Relaxed structures from a DFT study of the aqueous cleavage of the Ga-N bond of Ga(OH)2(H2O)-NH2 (a cluster model of GaN) by water; 3 further explicit waters, hydrolysis

They can include metastable forms and fragments. Learned potentials proposed many of the starting structures.

The reactants' complex (1 Ga, 14 H, 1 N and 7 O atoms, singlet), relaxed in B3LYP-D4 in a continuum of water:
23
pbc="F F F"
O 2.089 0.456 -0.647
Ga 0.443 0.663 -1.477
O 0.442 1.427 -3.154
O -0.424 -0.98 -1.35
N -0.633 1.942 -0.387
O -2.44 -0.814 0.574
O 1.602 -0.699 1.769
O 0.509 -2.856 0.374
O -0.685 0.668 2.229
H 2.617 1.268 -0.671
H 1.011 0.946 -3.773
H -0.731 -1.301 -2.212
H -0.734 1.016 3.131
H -0.689 1.628 0.6
H -1.592 2.028 -0.739
H 1.244 -1.545 1.417
H -1.787 -0.9 -0.158
H 0.152 -2.215 -0.295
H 1.87 -0.219 0.943
H -1.941 -0.324 1.259
H -0.275 -3.24 0.793
H -0.223 2.882 -0.394
H 0.174 0.169 2.167

The products' complex (1 Ga, 14 H, 1 N and 7 O atoms, singlet), relaxed in B3LYP-D4 in a continuum of water:
23
pbc="F F F"
O 2.893 -1.054 -1.956
Ga 1.372 -0.325 -1.187
O 1.011 -1.08 0.499
O 1.446 1.512 -0.849
N -0.93 1.99 0.47
O -1.505 -2.024 0.911
O -2.327 -0.065 -0.914
O 0.385 0.557 2.575
O -0.067 -0.572 -2.348
H 3.659 -0.979 -1.368
H 1.664 -1.757 0.733
H -0.042 2.001 -0.095
H 1.625 2.013 -1.659
H -0.678 1.608 1.403
H -1.593 1.333 0
H -1.696 -1.845 1.844
H -0.569 -1.717 0.779
H -2.219 -0.76 -0.227
H -1.555 -0.237 -1.514
H -0.107 0.014 3.208
H 0.663 -0.072 1.857
H -1.336 2.925 0.555
H -0.092 -1.467 -2.718
